Relaxed structures: Fm-3m BaS(100) on I41/amd HfSiO4(110)

4 cells of BaS(100) on 3 of HfSiO4(110), with [01-1] along [1-10]; the film is strained by +2.6% and −1.0% in the plane and −0.1% along its normal. The learned potential PET-MAD placed the film on the substrate, for up to three pairs of terminations. DFT then relaxed up to 6 Å on each side of the interface, with the rest of the substrate held and the rest of the film rigid, and the same atoms of each slab alone.

The strained slab of Fm-3m BaS(100) alone (24 Ba and 24 S atoms), relaxed in r2SCAN+rVV10:
48
Lattice="-7.7998 5.0152 0 -0.9373 -10.0304 0 0 0 30.24" pbc="T T F"
S -2.483 -8.155 7.203
S -6.383 -5.647 7.206
Ba -3.219 -5.021 7.199
Ba -7.123 -2.516 7.202
S -3.965 -1.885 7.204
Ba -0.804 -1.261 7.199
S -7.865 0.623 7.205
Ba -4.701 1.247 7.205
Ba -2.481 -8.152 10.325
Ba -6.384 -5.648 10.325
S -3.225 -5.018 10.319
S -7.126 -2.51 10.32
Ba -3.965 -1.889 10.325
S -0.807 -1.255 10.318
Ba -7.864 0.624 10.325
S -4.707 1.25 10.321
S -2.484 -8.152 13.527
S -6.384 -5.645 13.527
Ba -3.225 -5.018 13.527
Ba -7.125 -2.51 13.527
S -3.965 -1.883 13.527
Ba -0.806 -1.256 13.527
S -7.865 0.624 13.527
Ba -4.706 1.251 13.527
Ba -2.484 -8.152 16.719
Ba -6.384 -5.645 16.719
S -3.225 -5.018 16.719
S -7.125 -2.51 16.719
Ba -3.965 -1.883 16.719
S -0.806 -1.256 16.719
Ba -7.865 0.624 16.719
S -4.706 1.251 16.719
S -2.484 -8.15 19.926
S -6.384 -5.643 19.926
Ba -3.221 -5.016 19.918
Ba -7.121 -2.508 19.918
S -3.966 -1.881 19.926
Ba -0.802 -1.254 19.918
S -7.866 0.626 19.926
Ba -4.702 1.253 19.918
Ba -2.483 -8.157 23.041
Ba -6.383 -5.65 23.041
S -3.225 -5.023 23.041
S -7.125 -2.515 23.041
Ba -3.965 -1.888 23.041
S -0.807 -1.261 23.041
Ba -7.865 0.619 23.041
S -4.707 1.246 23.041
